Relaxed surfaces of NaLi2Rh4In3F24 (R-3)

Miller indices refer to the conventional cell with roughly a = 5.1 Å, c = 56.9 Å. A slab's termination, or an adsorbate's site, needn't be the most stable one. Unless it was free, the lattice is the bulk crystal's, which may come from another functional.

A (10-14) slab (72 F, 9 In, 6 Li, 3 Na and 12 Rh atoms), relaxed in r2SCAN with the first 48 atoms held:
102
Lattice="5.0987 0 0 0 19.8463 0 0 0 29.386" pbc="T T F"
F 3.341 6.421 11.627
Rh 0 15.413 11.853
F 1.619 14.31 12.175
F 1.68 4.281 12.268
F 4.341 9.169 12.256
F 4.227 18.991 12.432
Li 2.549 18.192 12.531
Li 0 2.964 12.638
F 3.421 2.165 12.737
F 3.307 11.987 12.913
F 0.869 16.875 12.901
F 0.931 6.846 12.994
Rh 2.549 5.743 13.316
F 4.307 14.735 13.542
F 4.226 4.696 13.604
F 1.587 19.359 13.616
F 1.65 9.628 13.731
In 0 8.405 14.03
Rh 0 18.338 14.027
F 0.715 2.659 14.328
F 3.376 7.253 14.304
F 3.357 17.324 14.344
F 0.892 12.449 14.401
Na 2.549 1.31 14.693
In 2.549 11.233 14.693
F 1.742 5.142 15.042
F 4.207 10.017 14.985
F 1.723 15.213 15.082
F 4.383 19.807 15.058
Rh 0 4.128 15.359
In 0 14.061 15.356
F 3.449 12.839 15.655
F 3.511 3.107 15.77
F 0.792 7.731 15.844
F 0.873 17.77 15.782
Rh 2.549 16.723 16.07
F 4.168 15.62 16.392
F 4.23 5.591 16.485
F 1.791 10.479 16.473
F 1.677 0.455 16.649
Li 0 19.502 16.748
Li 2.549 4.274 16.855
F 0.872 3.475 16.954
F 0.758 13.297 17.13
F 3.418 18.185 17.118
F 3.48 8.156 17.211
Rh 0 7.053 17.533
F 1.757 16.045 17.759
F 1.543 17.553 8.237
F 1.191 6.113 8.282
Li 4.99 16.762 8.516
F 3.462 15.654 8.766
F 1.243 8.952 8.878
F 3.63 5.899 8.984
Rh 0.153 4.872 9.403
F 4.074 18.132 9.367
F 1.731 3.681 9.496
F 3.869 8.544 9.474
In 2.295 7.284 9.83
Rh 2.535 17.042 9.81
F 3.324 1.462 10.043
F 0.864 15.903 10.128
F 3.674 11.25 10.17
In 0.097 9.761 10.432
Na 5.038 0.041 10.535
F 0.683 6.171 10.682
F 4.329 3.83 10.835
F 1.041 11.63 10.82
F 4.306 13.906 10.796
F 1.717 18.487 10.865
Rh 2.581 2.857 11.122
In 2.67 12.781 11.172
F 1.675 8.707 11.285
F 0.984 1.831 11.501
F 3.454 16.492 11.564
F 1.644 5.974 17.822
F 4.115 0.789 17.885
F 3.424 13.759 18.101
In 2.429 9.685 18.214
Rh 2.518 19.609 18.264
F 3.382 3.979 18.521
F 0.792 8.56 18.59
F 4.057 10.837 18.566
F 0.77 18.636 18.551
F 4.416 16.295 18.704
Na 0.061 2.579 18.851
In 5.001 12.705 18.954
F 1.425 11.216 19.216
F 1.774 1.158 19.343
F 4.234 6.563 19.258
Rh 2.564 5.424 19.576
In 2.804 15.182 19.556
F 1.23 13.922 19.912
F 3.368 18.785 19.89
F 1.025 4.334 20.019
Rh 4.946 17.594 19.983
F 1.469 16.567 20.402
F 3.856 13.514 20.508
F 1.636 6.812 20.62
Li 0.109 5.704 20.87
F 3.555 4.914 21.149
F 3.908 16.353 21.104

A (11-20) slab (120 F, 15 In, 10 Li, 5 Na and 20 Rh atoms), relaxed in r2SCAN:
170
Lattice="8.8313 0 0 2.9438 18.9529 0 0 0 26.9414" pbc="T T F"
F 2.323 9.114 6.654
F 3.132 12.425 6.898
F 7.191 1.021 7.039
F 5.593 6.237 7.317
F 3.114 17.338 7.424
F 3.436 3.826 7.472
F 8.538 8.075 7.541
F 8.946 3.222 7.646
F 5.886 17.322 7.555
F 6.219 3.727 7.707
F 8.567 13.146 7.737
F 5.783 13.199 7.749
Li 1.862 2.983 8.078
Li 10.775 18.528 8.144
In 10.134 9.37 8.263
In 4.202 11.973 8.434
Rh 4.443 16.384 8.416
Na 4.185 0.061 8.496
Rh 7.423 2.302 8.461
Rh 4.756 4.762 8.541
In 7.24 6.796 8.456
Rh 7.274 14.25 8.547
F 8.651 0.952 9.133
F 2.793 10.59 9.129
F 5.618 10.642 9.126
F 2.716 1.567 9.199
F 3.223 5.87 9.205
F 8.831 10.65 9.182
F 2.938 15.308 9.245
F 8.781 15.351 9.188
F 5.886 1.333 9.26
F 8.831 5.757 9.251
F 5.845 15.378 9.458
F 6.03 5.733 9.725
F 7.188 8.327 9.836
F 1.521 8.101 9.869
F 4.493 17.536 9.924
F 10.151 17.621 9.872
F 1.465 3.642 10.032
F 4.413 3.525 10.06
F 4.394 8.236 10.128
F 7.273 13.122 10.102
F 10.41 13.12 10.09
F 7.407 17.56 10.143
F 7.451 3.462 10.154
F 4.312 13.07 10.192
In 8.869 11.952 10.831
Rh 8.879 16.507 10.826
Li 5.811 2.133 10.9
Rh 2.884 2.503 10.889
Rh 8.84 4.644 10.923
In 2.941 6.972 10.919
In 5.842 9.506 10.882
Rh 2.948 14.295 10.94
Li 5.927 16.722 10.931
Na 11.723 18.913 11.085
F 4.265 1.342 11.596
F 7.353 10.734 11.574
F 1.403 5.839 11.72
F 10.37 15.457 11.728
F 1.545 1.417 11.771
F 7.453 5.766 11.797
F 4.478 10.736 11.815
F 10.191 10.678 11.777
F 4.406 15.379 11.761
F 7.397 15.446 11.771
F 7.196 1.386 11.887
F 4.358 5.807 11.925
F 9.003 17.642 12.401
F 6.006 8.241 12.526
F 2.868 8.269 12.531
F 5.784 3.55 12.618
F 8.854 3.57 12.598
F 2.939 13.154 12.574
F 8.778 13.158 12.554
F 5.754 17.545 12.591
F 2.928 3.501 12.693
F 8.821 8.232 12.726
F 5.984 13.153 12.666
F 3.008 17.541 12.82
Rh 7.331 2.51 13.448
Rh 7.408 14.32 13.425
Na 4.416 0 13.471
Li 1.503 2.185 13.48
Rh 4.367 4.633 13.516
In 7.347 6.959 13.478
In 1.472 9.476 13.471
In 4.428 11.994 13.463
Rh 4.444 16.443 13.493
Li 10.272 16.767 13.461
F 8.767 1.412 14.121
F 2.954 10.721 14.215
F 8.847 15.452 14.248
F 5.791 5.8 14.275
F 2.921 15.383 14.343
F 5.991 15.403 14.324
F 6.021 1.408 14.35
F 2.997 5.795 14.387
F 8.836 5.799 14.367
F 5.769 10.712 14.415
F 8.907 10.684 14.411
F 2.773 1.311 14.541
F 7.417 13.146 15.017
F 7.297 8.217 15.126
F 4.322 13.186 15.144
F 4.579 17.567 15.054
F 1.405 3.496 15.213
F 4.379 3.507 15.17
F 7.369 3.574 15.18
F 1.584 8.275 15.164
F 10.372 13.114 15.221
F 10.23 17.535 15.171
F 7.51 17.611 15.345
F 4.423 8.218 15.367
Na 0.052 0.04 15.856
Li 5.848 2.23 16.01
Rh 8.827 4.658 16.002
In 8.834 11.981 16.022
Rh 2.935 14.309 16.018
Li 5.964 16.82 16.041
Rh 2.896 2.445 16.116
In 2.906 7.001 16.11
In 5.933 9.447 16.059
Rh 8.891 16.45 16.052
F 7.463 5.882 16.75
F 4.368 1.393 16.798
F 4.502 5.831 16.84
F 7.381 10.717 16.814
F 4.324 15.491 16.788
F 1.365 5.833 16.851
F 10.31 15.311 16.909
F 7.362 15.428 16.881
F 7.282 1.417 17.018
F 1.624 1.332 17.069
F 4.587 10.626 17.105
F 10.255 10.852 17.072
F 5.745 13.22 17.216
F 5.93 3.575 17.483
F 8.837 3.645 17.697
F 8.552 13.083 17.737
F 2.944 13.196 17.69
F 9.059 17.386 17.742
F 5.889 17.62 17.681
F 2.994 3.602 17.753
F 2.944 8.303 17.76
F 6.158 8.311 17.815
F 8.982 8.362 17.812
F 3.124 18.001 17.808
Rh 4.501 4.703 18.395
Rh 7.019 14.191 18.401
Na 7.59 18.892 18.445
Rh 7.333 2.569 18.526
In 7.573 6.98 18.508
In 4.535 12.157 18.486
Rh 4.352 16.651 18.481
In 1.641 9.583 18.679
Li 1 0.424 18.797
Li 9.913 15.97 18.864
F 3.208 5.807 19.204
F 5.992 5.754 19.193
F 5.556 15.226 19.235
F 2.829 15.731 19.295
F 5.889 1.631 19.387
F 3.237 10.878 19.4
F 8.662 1.615 19.517
F 8.339 15.127 19.469
F 6.182 12.716 19.624
F 4.584 17.932 19.902
F 8.643 6.527 20.043
F 9.452 9.839 20.288

A (1 0 -1 10) slab (72 F, 9 In, 6 Li, 3 Na and 12 Rh atoms), relaxed in r2SCAN:
102
Lattice="5.0987 0 0 0 23.997 0 0 0 24.9068" pbc="T T F"
F 1.74 15.734 7.453
F 0.921 13.113 7.643
F 1.633 10.42 7.669
F 3.701 4.939 7.912
Li 0.179 14.868 7.972
F 3.454 20.084 8.043
F 1.215 7.618 8.115
F 4.349 22.689 8.101
Rh 2.489 12.178 8.233
F 3.612 2.05 8.374
F 4.237 16.438 8.358
Rh 2.747 21.758 8.605
F 1.18 4.85 8.724
In 0.209 9.335 8.665
F 4.16 11.022 8.669
F 3.427 13.893 8.661
F 3.682 8.105 8.781
Na 0.068 18.784 8.893
In 2.597 6.286 9.047
F 0.983 2.145 9.128
F 1.087 20.863 9.143
F 1.88 23.529 9.114
Rh 2.629 15.714 9.154
In 4.706 3.693 9.404
F 1.967 17.493 9.535
F 0.872 14.895 9.824
Li 0.137 22.387 9.784
Rh 2.583 1.281 9.871
F 1.858 11.957 10.111
F 4.036 5.538 10.323
F 3.499 21.595 10.327
F 4.251 0.34 10.445
F 3.159 2.977 10.627
F 0.885 9.268 10.562
F 1.7 6.676 10.906
F 4.244 18.643 10.926
F 3.512 15.836 11.014
Li 2.605 17.824 11.28
F 0.605 3.674 11.39
F 4.366 13.129 11.372
F 1.698 0.932 11.642
F 3.552 10.357 11.611
F 0.688 22.458 11.619
Rh 0.077 14.939 11.667
F 1.622 19.277 11.913
F 0.902 16.722 11.975
In 2.637 12.191 12.083
F 4.073 7.534 12.156
F 1.768 14.039 12.197
Rh 5.069 0.138 12.263
In 0 9.29 12.453
Na 2.549 21.289 12.453
Rh 0.03 18.442 12.643
F 3.33 4.541 12.709
In 2.462 6.389 12.824
F 1.026 11.046 12.751
F 4.197 1.858 12.932
F 3.476 23.3 12.994
Rh 5.022 3.641 13.24
F 1.547 8.223 13.296
F 3.401 17.648 13.265
F 4.411 20.119 13.288
F 0.733 5.451 13.535
F 4.493 14.907 13.517
Li 2.494 0.756 13.627
F 1.586 2.744 13.893
F 3.399 11.904 14.001
F 0.855 23.934 13.98
F 4.214 9.312 14.344
F 1.94 15.603 14.28
F 0.848 18.24 14.462
F 1.063 13.042 14.584
F 1.6 20.982 14.579
F 3.24 6.624 14.796
Rh 2.516 17.299 15.036
F 4.226 3.685 15.083
Li 4.962 20.19 15.123
F 3.131 1.087 15.371
In 0.392 14.887 15.503
Rh 2.47 2.867 15.753
F 4.116 16.435 15.778
F 3.219 19.048 15.793
F 4.012 21.715 15.764
In 2.502 12.295 15.86
Na 5.03 23.793 16.014
F 1.417 10.476 16.126
F 1.672 4.687 16.246
F 0.939 7.558 16.238
In 4.89 9.245 16.242
F 3.919 13.73 16.183
Rh 2.351 20.82 16.302
F 0.862 2.142 16.549
F 1.487 16.53 16.533
Rh 2.61 6.402 16.674
F 3.883 10.963 16.792
F 0.75 19.888 16.806
Li 4.92 3.713 16.935
F 1.645 22.493 16.864
F 1.397 13.641 16.995
F 3.466 8.16 17.238
F 4.178 5.467 17.264
F 3.359 2.846 17.454

A (1 0 -1 10) slab (72 F, 9 In, 6 Li, 3 Na and 12 Rh atoms), relaxed in r2SCAN with the first 38 atoms held:
102
Lattice="5.0987 0 0 0 23.997 0 0 0 26.7288" pbc="T T F"
F 0.872 2.443 11.233
F 3.307 14.408 11.433
F 4.341 11.54 11.808
F 1.677 23.505 12.009
F 0.873 20.831 12.086
F 3.341 8.746 12.185
F 4.291 6.04 12.344
F 1.723 18.191 12.329
Li 0 22.792 12.382
F 3.265 3.465 12.549
F 0.892 15.364 12.664
Rh 2.549 19.952 12.724
F 4.137 0.268 12.987
Rh 2.549 5.202 12.997
F 1.65 12.487 13.028
In 0 17.209 12.991
F 3.418 21.689 13.191
F 0.931 9.624 13.316
Na 0 2.33 13.364
In 2.549 14.328 13.364
F 4.168 19.033 13.413
F 1.68 6.967 13.538
F 0.962 4.391 13.741
In 0 11.448 13.738
F 3.449 16.169 13.7
Rh 2.549 23.454 13.732
Rh 2.549 8.705 14.004
F 4.207 13.292 14.065
F 1.834 1.195 14.18
Li 0 5.865 14.346
F 3.376 10.465 14.4
F 0.807 22.617 14.385
F 1.757 19.911 14.544
F 4.226 7.825 14.642
F 3.421 5.151 14.72
F 0.758 17.117 14.92
F 1.791 14.248 15.296
F 4.227 2.217 15.496
F 0.712 17.332 7.439
F 4.196 20.743 8.531
F 4.27 15.449 8.577
F 1.272 10.103 8.717
F 3.491 18.093 8.682
Li 2.645 19.738 8.896
F 1.167 7.22 9.142
F 3.741 12.672 9.072
F 2.637 3.173 9.244
Rh 5.094 17.195 9.156
F 3.911 9.914 9.446
F 1.617 21.369 9.367
In 2.762 14.442 9.488
F 1.109 13.249 9.572
F 1.628 16.116 9.726
F 0.872 18.895 9.689
F 4.796 4.709 9.852
F 3.598 7.279 9.88
In 0.132 11.406 9.906
Na 2.516 23.292 9.959
Li 1.418 3.879 10.22
In 2.297 8.905 10.192
Rh 0.016 20.667 10.21
F 3.687 1.017 10.484
Rh 4.121 2.862 10.472
Rh 0.119 6.505 10.622
F 4.468 22.439 10.648
F 3.369 19.895 10.9
F 1.72 10.759 11.063
F 4.362 17.04 11.057
F 1.766 5.452 11.172
F 0.663 8.228 11.326
F 4.435 20.429 15.403
F 3.333 23.205 15.557
F 0.737 11.616 15.672
F 3.378 17.898 15.666
F 1.73 8.762 15.829
F 0.631 6.218 16.081
Rh 4.98 22.152 16.107
F 1.412 3.642 16.245
Rh 0.978 1.797 16.257
Li 3.68 0.781 16.509
Rh 5.083 7.99 16.519
In 2.802 19.752 16.537
Na 2.583 5.365 16.77
In 4.966 17.251 16.823
F 1.501 21.378 16.849
F 0.302 23.948 16.877
F 4.227 9.762 17.039
F 3.471 12.541 17.002
In 2.336 14.215 17.241
F 3.99 15.408 17.157
F 1.188 18.742 17.283
F 3.482 7.288 17.362
F 2.461 1.487 17.485
Rh 0.005 11.462 17.572
F 3.931 21.436 17.587
F 1.357 15.985 17.657
Li 2.454 8.919 17.832
F 1.608 10.564 18.047
F 3.827 18.553 18.011
F 0.902 7.914 18.198
F 0.829 13.207 18.151
F 4.387 11.324 19.29

A (1 0 -1 10) slab (72 F, 9 In, 6 Li, 3 Na and 12 Rh atoms), relaxed in r2SCAN with the first 38 atoms held:
102
Lattice="5.0987 0 0 0 23.997 0 0 0 26.7288" pbc="T T F"
F 0.872 2.443 11.233
F 3.307 14.408 11.433
F 4.341 11.54 11.808
F 1.677 23.505 12.009
F 0.873 20.831 12.086
F 3.341 8.746 12.185
F 4.291 6.04 12.344
F 1.723 18.191 12.329
Li 0 22.792 12.382
F 3.265 3.465 12.549
F 0.892 15.364 12.664
Rh 2.549 19.952 12.724
F 4.137 0.268 12.987
Rh 2.549 5.202 12.997
F 1.65 12.487 13.028
In 0 17.209 12.991
F 3.418 21.689 13.191
F 0.931 9.624 13.316
Na 0 2.33 13.364
In 2.549 14.328 13.364
F 4.168 19.033 13.413
F 1.68 6.967 13.538
F 0.962 4.391 13.741
In 0 11.448 13.738
F 3.449 16.169 13.7
Rh 2.549 23.454 13.732
Rh 2.549 8.705 14.004
F 4.207 13.292 14.065
F 1.834 1.195 14.18
Li 0 5.865 14.346
F 3.376 10.465 14.4
F 0.807 22.617 14.385
F 1.757 19.911 14.544
F 4.226 7.825 14.642
F 3.421 5.151 14.72
F 0.758 17.117 14.92
F 1.791 14.248 15.296
F 4.227 2.217 15.496
F 0.71 17.318 7.44
F 4.204 20.724 8.531
F 4.27 15.439 8.581
F 1.271 10.087 8.719
F 3.491 18.08 8.681
Li 2.649 19.725 8.901
F 1.175 7.204 9.139
F 3.742 12.66 9.072
F 2.674 3.155 9.189
Rh 5.094 17.183 9.158
F 3.908 9.902 9.448
F 1.62 21.354 9.369
In 2.761 14.428 9.489
F 1.109 13.235 9.571
F 1.628 16.103 9.725
F 0.872 18.882 9.693
F 4.844 4.685 9.824
F 3.601 7.263 9.88
In 0.132 11.391 9.906
Na 2.507 23.283 9.962
Li 1.489 3.858 10.227
In 2.296 8.887 10.193
Rh 0.018 20.655 10.212
F 3.733 0.987 10.414
Rh 4.184 2.822 10.367
Rh 0.124 6.486 10.618
F 4.47 22.425 10.644
F 3.37 19.887 10.9
F 1.719 10.744 11.064
F 4.362 17.035 11.056
F 1.775 5.448 11.168
F 0.66 8.211 11.326
F 4.438 20.446 15.403
F 3.323 23.208 15.561
F 0.737 11.621 15.673
F 3.38 17.912 15.665
F 1.728 8.769 15.829
F 0.629 6.232 16.085
Rh 4.974 22.17 16.111
F 1.365 3.672 16.315
Rh 0.915 1.837 16.361
Li 3.61 0.801 16.502
Rh 5.081 8.001 16.517
In 2.803 19.77 16.536
Na 2.592 5.374 16.767
In 4.967 17.266 16.822
F 1.497 21.394 16.849
F 0.255 23.972 16.905
F 4.227 9.775 17.036
F 3.47 12.553 17.004
In 2.337 14.229 17.24
F 3.99 15.422 17.158
F 1.191 18.755 17.281
F 3.479 7.303 17.36
F 2.424 1.505 17.54
Rh 0.005 11.474 17.571
F 3.924 21.453 17.59
F 1.356 15.997 17.657
Li 2.45 8.932 17.828
F 1.608 10.577 18.048
F 3.828 18.57 18.01
F 0.829 13.218 18.148
F 0.895 7.932 18.198
F 4.388 11.339 19.289

A (11-20) slab (120 F, 15 In, 10 Li, 5 Na and 20 Rh atoms), relaxed in r2SCAN:
170
Lattice="8.8313 0 0 2.9438 18.9529 0 0 0 28.3169" pbc="T T F"
F 7.651 12.149 7.375
F 2.918 0.925 7.703
F 3.478 13.975 7.832
F 1.453 6.131 8.014
F 7.692 16.9 7.979
F 4.718 3.109 8.23
F 8.073 3.866 8.183
F 1.931 3.631 8.358
F 10.621 16.41 8.394
F 4.449 8.246 8.497
F 9.43 14.055 8.598
Li 6.766 18.424 8.606
Li 6.463 3.031 8.707
Na 0.102 0.138 9.077
Rh 3.181 2.251 9.092
In 8.377 12.131 9.142
Rh 9.414 4.769 9.259
In 2.923 7.022 9.257
Rh 2.495 14.71 9.263
Rh 8.842 16.054 9.289
F 1.577 8.561 9.39
F 7.006 10.528 9.641
F 4.413 0.888 9.731
F 7.322 1.552 9.778
F 4.201 11.071 9.782
F 1.63 1.375 9.945
F 4.459 5.777 9.943
F 9.913 11.034 9.888
F 4.216 15.417 9.917
F 7.962 5.946 9.985
In 5.314 9.417 10.019
F 7.158 15.436 10.141
F 8.806 17.683 10.315
F 1.797 5.797 10.48
F 2.813 13.161 10.462
F 5.671 17.663 10.531
F 6.019 3.627 10.646
F 10.093 15.416 10.706
F 3.184 3.453 10.764
F 8.969 3.545 10.783
F 6.022 7.749 10.821
F 5.89 13.104 10.833
F 2.95 17.684 10.777
F 3.502 8.554 10.907
F 8.513 13.072 10.968
F 8.519 8.528 11.13
In 1.497 9.51 11.315
Rh 7.432 2.453 11.497
Rh 4.387 16.607 11.526
Li 1.514 2.151 11.57
Rh 4.565 4.607 11.583
In 4.206 12.166 11.579
Li 10.206 17.169 11.567
Na 7.312 18.864 11.685
In 7.582 6.84 11.808
Rh 7.185 14.312 11.758
F 5.519 10.423 12.118
F 8.799 1.29 12.222
F 6.088 1.321 12.325
F 2.816 10.834 12.268
F 2.878 1.313 12.509
F 6.023 5.661 12.479
F 5.788 15.502 12.511
F 2.908 15.634 12.534
F 3.197 5.688 12.555
F 9.044 10.7 12.567
F 8.579 15.432 12.581
F 9.07 5.739 12.682
F 1.69 8.151 12.944
F 4.532 17.748 13.098
F 4.604 3.457 13.211
F 7.49 3.384 13.327
F 1.527 3.455 13.273
F 7.247 13.067 13.304
F 4.252 13.315 13.286
F 10.311 13.287 13.288
F 10 17.637 13.318
F 7.235 8.073 13.501
F 4.453 8.195 13.548
F 7.271 17.635 13.556
Li 6.054 2.049 14.065
Rh 3.082 2.418 14.071
Rh 2.845 14.471 14.125
Na 0 0 14.158
Rh 8.93 4.482 14.192
In 2.887 6.953 14.166
In 5.888 9.476 14.158
In 8.888 12 14.15
Rh 8.693 16.535 14.246
Li 5.721 16.904 14.252
F 4.504 1.318 14.761
F 7.322 10.758 14.769
F 4.54 10.88 14.816
F 1.775 1.316 14.999
F 7.523 5.638 15.031
F 1.464 5.666 15.029
F 4.528 5.886 15.013
F 10.248 15.498 15.044
F 4.285 15.569 14.99
F 7.171 15.496 15.105
F 7.243 1.205 15.219
F 10.085 10.801 15.373
F 2.705 13.214 15.635
F 3.196 3.521 15.736
F 8.867 3.319 15.783
F 5.987 3.451 15.806
F 2.731 8.253 15.75
F 5.752 13.292 15.837
F 8.578 13.265 15.762
F 8.897 17.639 15.808
F 8.959 8.119 16.049
F 5.687 17.632 15.992
F 2.976 17.663 16.095
F 6.256 8.53 16.199
In 4.193 12.113 16.509
Na 4.463 0.089 16.632
Rh 4.59 4.641 16.559
In 7.569 6.787 16.738
Rh 7.21 14.346 16.734
Li 10.261 16.802 16.747
Li 1.569 1.784 16.75
Rh 7.388 2.346 16.791
Rh 4.343 16.5 16.82
In 10.278 9.443 17.002
F 3.256 10.425 17.187
F 3.262 5.88 17.349
F 8.273 10.399 17.41
F 8.825 1.269 17.54
F 5.885 5.848 17.484
F 5.753 11.204 17.496
F 2.806 15.408 17.534
F 1.682 3.536 17.611
F 8.591 15.5 17.553
F 5.756 15.326 17.671
F 6.104 1.29 17.786
F 9.978 13.156 17.837
F 8.962 5.792 17.855
F 2.969 1.27 18.002
F 4.617 3.517 18.176
In 6.461 9.536 18.297
F 3.813 13.007 18.332
F 7.559 3.536 18.4
F 1.862 7.919 18.428
F 7.316 13.176 18.374
F 10.145 17.577 18.372
F 7.574 7.882 18.534
F 4.453 17.401 18.539
F 7.362 18.064 18.586
F 4.769 8.425 18.676
F 10.198 10.392 18.927
Rh 2.933 2.899 19.028
Rh 9.28 4.243 19.054
In 8.852 11.931 19.06
Rh 2.361 14.184 19.058
In 3.398 6.822 19.175
Rh 8.594 16.702 19.225
Na 11.673 18.815 19.239
Li 5.312 15.922 19.61
Li 5.009 0.529 19.711
F 2.345 4.898 19.719
F 7.326 10.707 19.82
F 1.154 2.543 19.923
F 9.844 15.322 19.958
F 3.702 15.087 20.134
F 7.057 15.844 20.087
F 4.083 2.053 20.338
F 10.322 12.821 20.303
F 8.297 4.978 20.485
F 8.857 18.028 20.614
F 4.124 6.804 20.942

A (01-12) slab (72 F, 9 In, 6 Li, 3 Na and 12 Rh atoms), relaxed in r2SCAN with the first 37 atoms held:
102
Lattice="5.0987 0 0 0 19.1801 0 0 0 27.9167" pbc="T T F"
F 3.265 1.372 11.773
F 0.892 10.811 11.78
F 1.676 3.52 12.018
F 4.307 13.242 12.014
Rh 0 4.587 12.22
F 3.48 5.719 12.416
F 0.869 15.446 12.379
Li 2.549 16.791 12.626
F 1.791 8.13 12.775
F 4.227 17.552 12.888
F 3.449 10.609 13.077
F 0.962 1.141 13.266
Rh 2.549 2.239 13.345
In 0 11.838 13.346
F 4.291 3.289 13.506
F 1.723 12.994 13.607
F 0.827 5.508 13.772
F 3.357 15.214 13.873
In 2.549 6.664 14.032
Rh 0 16.264 14.034
F 1.587 17.362 14.113
F 4.199 7.893 14.301
F 3.421 0.95 14.49
F 0.758 10.372 14.603
Li 0 1.712 14.752
F 1.68 3.057 15
F 4.168 12.784 14.962
Rh 2.549 13.915 15.158
F 3.341 5.261 15.364
F 0.873 14.983 15.36
F 1.658 7.692 15.598
F 4.383 17.13 15.605
In 0 8.912 15.871
Na 2.549 18.502 15.871
F 0.715 0.695 16.137
F 3.441 10.133 16.143
F 1.757 12.564 16.377
F 2.416 13.16 7.236
F 0.854 2.247 7.329
F 3.881 7.137 7.838
F 4.502 4.431 7.886
Rh 2.865 5.458 8.224
F 1.21 6.489 8.191
F 3.452 16.141 8.158
Li 5.008 17.237 8.282
F 1.587 18.059 8.48
F 3.718 1.838 8.818
Rh 0.179 2.915 8.923
F 1.208 10.882 9.017
In 2.51 12.384 9
F 1.945 3.912 9.076
F 4.31 13.565 9.299
F 0.862 15.791 9.464
In 5.08 7.315 9.634
Rh 2.545 16.912 9.656
F 4.091 18.059 9.735
F 0.993 1.535 9.992
F 3.381 6.006 9.96
F 1.678 8.412 9.977
Li 2.683 2.245 10.254
F 3.504 11.063 10.311
F 4.352 3.63 10.645
F 1.63 13.437 10.625
Rh 0.017 14.549 10.781
F 0.791 5.919 10.992
F 3.458 15.669 10.98
F 4.209 8.46 11.072
F 1.758 17.757 11.23
In 2.52 9.642 11.436
Na 0.016 0.003 11.452
F 4.172 2.8 16.358
Rh 2.548 3.943 16.564
F 0.933 5.079 16.762
F 3.411 14.783 16.752
Li 5.087 16 16.917
F 4.15 7.456 17.052
F 0.736 10.065 17.427
F 1.617 16.925 17.428
Rh 5.092 1.631 17.728
In 2.484 11.089 17.702
F 3.555 0.439 17.786
F 1.674 2.762 17.894
F 4.223 12.137 18.015
F 3.411 4.892 18.102
F 1.354 7.704 18.161
F 0.861 14.537 18.187
In 5.095 6.09 18.307
Rh 2.551 15.534 18.45
F 4.148 16.618 18.494
Li 2.654 1.552 19.013
F 1.032 0.613 19.055
F 3.018 9.645 19.145
F 4.229 2.485 19.272
F 1.63 12.076 19.349
Na 0.518 17.794 19.397
Rh 5.096 13.206 19.466
F 3.43 14.228 19.684
F 1.352 5.894 19.88
F 4.078 7.038 19.888
In 2.23 7.882 19.998
F 1.852 16.273 20.088
F 1.511 8.56 21.652

A (10-17) slab (72 F, 9 In, 6 Li, 3 Na and 12 Rh atoms), relaxed in r2SCAN with the first 41 atoms held:
102
Lattice="5.0987 0 0 -2.5494 21.5723 0 0 0 28.3791" pbc="T T F"
F -1.742 17.746 11.823
F -0.715 20.32 12.038
F 0.962 1.973 12.121
F 1.68 4.549 12.337
F 0.931 7.206 12.547
F 1.65 10.078 12.727
F 0.892 12.976 12.832
Li 0 3.33 12.957
F 1.723 15.82 12.959
Rh 2.549 6.188 13.078
F 0.873 18.465 13.146
F 3.421 2.565 13.21
In 0 8.938 13.259
In 2.549 11.841 13.356
In 0 14.744 13.453
F 1.677 21.116 13.501
F 4.226 5.216 13.566
Rh 2.549 17.494 13.633
F 3.376 7.861 13.753
Li 0 20.352 13.755
F -0.892 10.705 13.88
F 3.449 13.603 13.985
F -0.931 16.475 14.164
F -1.68 19.133 14.375
F 1.587 0.136 14.59
F 0.715 3.361 14.674
F 1.742 5.935 14.888
F 0.792 8.631 15.169
F 1.791 11.449 15.249
Rh 2.549 20.787 15.193
Na 2.549 2.109 15.296
F 0.758 14.341 15.342
Rh 0 5.003 15.398
F 1.757 17.159 15.422
F 0.807 19.855 15.703
F 4.383 0.857 15.917
F 3.511 4.082 16.001
F 4.23 6.658 16.216
F 3.48 9.315 16.427
F -0.9 12.187 16.606
F -1.658 15.085 16.711
F 1.162 5.518 8.053
F 1.249 8.424 8.062
F 3.6 5.45 8.77
F 3.879 8.146 8.795
F 3.774 10.959 8.809
F -0.908 13.807 8.76
In 2.269 6.979 9.321
F -1.654 16.437 9.267
Rh 0.121 4.538 9.407
In 0.129 9.538 9.446
F 1.14 11.4 9.445
In 2.787 12.594 9.602
F -0.902 19.033 9.634
Rh -0.07 15.428 9.671
F 1.691 3.384 9.753
F 1.608 14.223 9.936
Li 2.657 18.055 9.991
F 0.625 6.084 10.384
F 0.842 17.026 10.444
F 1.682 8.656 10.486
F 1.605 19.547 10.639
F 3.292 1.317 10.732
F 4.297 3.808 11.018
F 3.231 6.532 11.246
Rh -0.003 18.684 11.297
F -0.713 9.49 11.356
Na 5.029 0.004 11.472
Rh 2.555 2.905 11.507
F 3.384 12.162 11.478
F -0.74 14.83 11.476
F -0.725 17.68 16.514
Li 2.568 5.391 16.893
Rh 0.016 8.276 16.967
F -1.707 20.361 16.974
F 0.886 4.636 17.077
In 2.538 11.065 17.057
In 0.052 14.18 17.329
F 1.612 1.498 17.368
Rh -0.063 19.286 17.406
F 1.649 7.25 17.462
F 0.903 9.963 17.664
Li 4.991 0.61 17.778
In 2.98 16.802 17.796
F 1.51 12.703 17.864
F 1.547 18.304 18.013
F 1.355 15.573 18.095
F 0.694 20.943 18.3
F 3.414 5.419 18.54
F 4.045 2.024 18.598
F -0.852 8.107 18.758
F -0.979 15.224 18.939
F -1.056 18.36 18.873
Rh 2.386 1.07 19.038
Na 0.025 4.009 19.083
Rh 2.575 7.035 19.285
F 0.777 0.1 19.434
F 1.707 2.662 19.819
F 1.044 6.024 19.905
F 1.634 8.574 20.05
Li 0.119 7.525 20.499
F 3.56 6.824 20.923
